Relaxed point defects in ZnBeS2 (Pna21)

Each is one defect in a periodic cell, named by the atoms that it adds and removes. Nearby atoms may have rearranged, and its site needn't be the most stable one. Unless it was free, the lattice is the bulk crystal's, which may come from another functional.

P in place of one S atom (Be40PS79Zn40, charge -1), relaxed in r2SCAN+rVV10:
160
Lattice="0 14.4533 0 6.2193 7.2266 -11.8675 -12.4386 7.2266 -5.9337" pbc="T T T"
S -5.823 15.234 -15.695
S -2.666 17.267 -15.698
S -5.818 22.497 -15.699
S -2.701 24.492 -15.694
S -2.499 13.446 -15.482
P -5.586 19.106 -15.458
S -2.458 20.671 -15.48
S -5.605 26.306 -15.484
Be -6.697 13.547 -14.851
Zn -3.679 15.374 -14.851
Zn -6.713 17.247 -14.851
Be -3.588 11.748 -14.849
Be -0.483 13.543 -14.849
Zn -0.545 17.164 -14.84
Be -3.596 18.976 -14.845
Be -6.695 20.761 -14.846
Be -0.466 20.78 -14.849
Zn -3.671 22.544 -14.848
Zn -6.767 24.398 -14.844
Zn -0.555 24.393 -14.843
S -3.522 11.634 -12.728
S 2.697 11.634 -12.731
S -6.633 13.654 -12.729
S -0.413 13.658 -12.731
S -3.503 18.856 -12.708
S 2.698 18.862 -12.729
S -6.648 20.904 -12.707
S -0.407 20.887 -12.728
S -0.614 9.826 -12.522
S -3.728 15.469 -12.522
S 2.5 15.461 -12.519
S -6.852 17.029 -12.502
S -0.608 17.05 -12.519
S -3.728 22.689 -12.521
S 2.495 22.692 -12.521
S -6.836 24.285 -12.52
Be -2.633 9.926 -11.884
Be 3.602 9.931 -11.873
Zn -5.673 11.734 -11.868
Zn 0.555 11.733 -11.869
Zn -8.78 13.559 -11.871
Zn -2.563 13.569 -11.877
Zn 3.687 13.553 -11.863
Be -5.748 15.363 -11.875
Be 0.484 15.36 -11.882
Be -8.848 17.152 -11.876
Be -2.628 17.161 -11.875
Be 3.589 17.157 -11.879
Zn -5.68 18.951 -11.924
Zn 0.549 18.961 -11.87
Zn -8.78 20.785 -11.865
Zn -2.562 20.778 -11.875
Zn 3.662 20.79 -11.872
Be -5.748 22.586 -11.873
Be 0.482 22.586 -11.879
Be -8.852 24.384 -11.883
S 0.408 8.011 -9.763
S -8.917 10.041 -9.769
S -2.698 10.043 -9.764
S 3.518 10.034 -9.762
S -5.808 15.245 -9.754
S 0.401 15.245 -9.766
S -8.923 17.273 -9.756
S -2.701 17.27 -9.757
S 3.513 17.273 -9.762
S -5.811 22.475 -9.754
S 3.719 6.21 -9.555
S 0.61 11.849 -9.553
S -8.715 13.445 -9.557
S -2.5 13.437 -9.556
S 3.702 13.456 -9.551
S -5.611 19.081 -9.572
S 0.606 19.074 -9.554
S -2.501 20.665 -9.552
S -5.609 11.85 -9.549
S -8.722 20.667 -9.547
Zn -3.662 8.119 -8.906
Zn 2.566 8.132 -8.908
Zn -6.775 9.947 -8.896
Zn -0.545 9.94 -8.91
Be -9.804 11.746 -8.913
Be -3.592 11.744 -8.913
Be 2.642 11.743 -8.924
Be -6.701 13.546 -8.905
Be -0.482 13.54 -8.916
Zn -9.883 15.348 -8.896
Zn -3.66 15.345 -8.905
Zn 2.552 15.341 -8.904
Zn -6.769 17.182 -8.916
Zn -0.555 17.165 -8.904
Be -9.811 18.974 -8.904
Be -3.604 18.974 -8.918
Be 2.626 18.975 -8.917
Be -6.702 20.766 -8.913
Be -0.488 20.768 -8.914
Zn -9.884 22.577 -8.896
S 2.693 4.407 -6.8
S -0.417 6.429 -6.798
S -9.741 11.628 -6.821
S -3.525 11.632 -6.795
S 2.696 11.631 -6.796
S -6.638 13.656 -6.791
S -0.417 13.656 -6.799
S -9.744 18.858 -6.789
S -3.53 18.857 -6.799
S -6.637 20.882 -6.792
S -9.948 8.241 -6.583
S -3.721 8.236 -6.588
S 2.489 8.234 -6.588
S -6.83 9.825 -6.584
S -0.615 9.826 -6.591
S -9.945 15.456 -6.583
S -3.722 15.46 -6.587
S 2.487 15.467 -6.585
S -6.838 17.048 -6.591
S -0.618 17.052 -6.589
Zn 0.549 4.504 -5.935
Zn -2.563 6.325 -5.934
Be -11.973 8.146 -5.937
Be -5.74 8.131 -5.946
Be 0.478 8.132 -5.948
Be -8.855 9.944 -5.943
Be -2.629 9.93 -5.947
Zn -5.677 11.733 -5.93
Zn 0.555 11.732 -5.939
Zn -8.796 13.533 -5.919
Zn -2.56 13.553 -5.929
Be -11.97 15.348 -5.946
Be -5.741 15.357 -5.949
Be 0.477 15.358 -5.946
Be -8.856 17.149 -5.943
Be -2.634 17.157 -5.948
Zn -11.895 18.964 -5.929
Zn -5.679 18.953 -5.936
Zn -8.789 20.79 -5.929
Zn -11.884 11.738 -5.838
S -5.795 8.011 -3.831
S 0.411 8.022 -3.835
S -2.693 10.043 -3.831
S 0.411 15.244 -3.834
S -5.789 15.252 -3.832
S -2.694 17.275 -3.836
S -5.608 4.621 -3.621
S 0.616 4.625 -3.629
S -2.497 6.211 -3.624
S -5.595 11.85 -3.616
S 0.614 11.851 -3.621
S -2.493 13.439 -3.616
Zn -0.547 2.719 -2.964
Be -3.59 4.519 -2.976
Be -0.479 6.32 -2.98
Zn -3.655 8.117 -2.964
Zn -0.547 9.944 -2.964
Be -3.585 11.745 -2.978
Be -0.477 13.544 -2.977
Zn -3.647 15.355 -2.964
S -0.41 6.432 -0.889
S -0.413 13.657 -0.864
S -0.618 2.599 -0.675
S -0.616 9.831 -0.654
